Relaxed crystal structures

Na3MgHP2O8 (P-1), relaxed in HSE06:
{"group": "P-1", "cell": {"a": 5.171, "b": 5.219, "c": 6.832, "alpha": 90.43, "beta": 91.95, "gamma": 117.17}, "sites": [["Na", "1a", 0, 0, 0], ["Na", "2i", 0.3394, 0.7032, 0.7131], ["Mg", "1b", 0, 0, 0.5], ["H", "1c", 0, 0.5, 0], ["P", "2i", 0.3366, 0.6449, 0.2576], ["O", "2i", 0.2118, 0.3199, 0.29], ["O", "2i", 0.2131, 0.7822, 0.3999], ["O", "2i", 0.2391, 0.6838, 0.0446], ["O", "2i", 0.3309, 0.2074, 0.7263]]}

Na3PO4 (I-42m), relaxed in HSE06:
{"group": "I-42m", "cell": {"a": 4.914, "c": 9.028}, "sites": [["P", "2a", 0, 0, 0], ["Na", "2b", 0, 0, 0.5], ["Na", "4d", 0, 0.5, 0.25], ["O", "8i", 0.1822, 0.1822, 0.0984]]}

NaLi2PO4 (I-42m), relaxed in HSE06:
{"group": "I-42m", "cell": {"a": 4.841, "c": 7.081}, "sites": [["P", "2a", 0, 0, 0], ["Na", "2b", 0, 0, 0.5], ["Li", "4d", 0, 0.5, 0.25], ["O", "8i", 0.1849, 0.1849, 0.1246]]}

NaBePO4 (I-4), relaxed in HSE06:
{"group": "I-4", "cell": {"a": 4.751, "c": 6.968}, "sites": [["P", "2a", 0, 0, 0], ["Na", "2b", 0, 0, 0.5], ["Be", "2c", 0, 0.5, 0.25], ["O", "8g", 0.1177, 0.2394, 0.1239]]}

NaBePO4 (Cm), relaxed in HSE06:
{"group": "Cm", "cell": {"a": 8.236, "b": 5.057, "c": 4.743, "beta": 125.13}, "sites": [["P", "2a", 0, 0, 0], ["Be", "2a", 0.2486, 0, 0.75], ["Na", "2a", 0.5128, 0, 0.5293], ["O", "2a", 0.1943, 0, 0.0257], ["O", "2a", 0.0464, 0, 0.3627], ["O", "4b", 0.8782, 0.244, 0.7994]]}

NaLiP2O6 (C2), relaxed in HSE06:
{"group": "C2", "cell": {"a": 5.625, "b": 11.75, "c": 4.213, "beta": 94.85}, "sites": [["P", "2a", 0, 0.083, 0], ["P", "2b", 0, 0.9152, 0.5], ["Na", "2a", 0, 0.7212, 0], ["Li", "2b", 0, 0.2753, 0.5], ["O", "4c", 0.1824, 0.1496, 0.1962], ["O", "4c", 0.1958, 0.8497, 0.3679], ["O", "4c", 0.1254, -0.0022, 0.7676]]}

NaPO3 (P31), relaxed in HSE06:
{"group": "P3_1", "cell": {"a": 6.031, "c": 7.001}, "sites": [["P", "3a", 0.1806, 0.163, 0.9335], ["O", "3a", 0.3458, 0.0547, 0.9837], ["O", "3a", 0.2646, 0.437, 0.9553], ["O", "3a", -0.0893, -0.0081, 0.0482], ["Na", "3a", 0.5193, 0.8404, 0.834]]}

NaLiP2O6 (C222), relaxed in HSE06:
{"group": "C222", "cell": {"a": 4.065, "b": 12.126, "c": 5.553}, "sites": [["Na", "2a", 0, 0, 0], ["Li", "2c", 0.5, 0, 0.5], ["P", "4h", 0, 0.1682, 0.5], ["O", "4k", 0.25, 0.25, 0.6352], ["O", "8l", 0.1894, 0.104, 0.3179]]}

Na2BeP2O7 (C2), relaxed in HSE06:
{"group": "C2", "cell": {"a": 6.681, "b": 7.721, "c": 6.89, "beta": 119.15}, "sites": [["P", "4c", 0.9283, 0, 0.7585], ["O", "4c", 0.8935, 0.1646, 0.6225], ["O", "4c", 0.1149, 0.8831, 0.7797], ["O", "4c", 0.6964, 0.9137, 0.6823], ["O", "2a", 0, 0.0808, 0], ["Be", "2b", 0, 0.2821, 0.5], ["Na", "2a", 0, 0.3809, 0], ["Na", "2b", 0, 0.6884, 0.5]]}

NaPO3 (C2), relaxed in HSE06:
{"group": "C2", "cell": {"a": 12.757, "b": 4.116, "c": 5.648, "beta": 114.72}, "sites": [["Na", "4c", 0.1139, 0, 0.3121], ["P", "4c", 0.1734, 0.3552, 0.8398], ["O", "4c", 0.0748, 0.182, 0.8541], ["O", "4c", 0.1674, 0.5018, 0.5936], ["O", "4c", 0.2164, 0.6141, 0.0732]]}

NaLiP2O6 (P1), relaxed in HSE06:
{"group": "P1", "cell": {"a": 5.513, "b": 6.59, "c": 4.365, "alpha": 82.19, "beta": 95.21, "gamma": 68.11}, "sites": [["P", "1a", 0.917, 0.166, 0], ["P", "1a", 0.926, 0.8582, 0.5705], ["Na", "1a", 0.3152, 0.2717, 0.5948], ["Li", "1a", 0.5085, 0.6434, 0.6751], ["O", "1a", 0.1328, 0.2277, 0.1253], ["O", "1a", 0.6782, 0.337, 0.7938], ["O", "1a", 0.1577, 0.6689, 0.5129], ["O", "1a", 0.6919, 0.8287, 0.678], ["O", "1a", 0.0525, 0.9701, 0.8106], ["O", "1a", 0.8066, 0.051, 0.2672]]}

NaHP2O6 (P1), relaxed in HSE06:
{"group": "P1", "cell": {"a": 6.349, "b": 6.142, "c": 4.353, "alpha": 78.98, "beta": 77.31, "gamma": 65.31}, "sites": [["P", "1a", 0, 0, 0], ["P", "1a", 0.0157, 0.6654, 0.5718], ["Na", "1a", 0.4024, 0.2661, 0.992], ["H", "1a", 0.8107, 0.4476, 0.8151], ["O", "1a", 0.1962, 0.0431, 0.0609], ["O", "1a", 0.793, 0.202, 0.8798], ["O", "1a", 0.2183, 0.4593, 0.4449], ["O", "1a", 0.8113, 0.6158, 0.7891], ["O", "1a", 0.1059, 0.789, 0.7716], ["O", "1a", 0.8898, 0.8708, 0.3146]]}
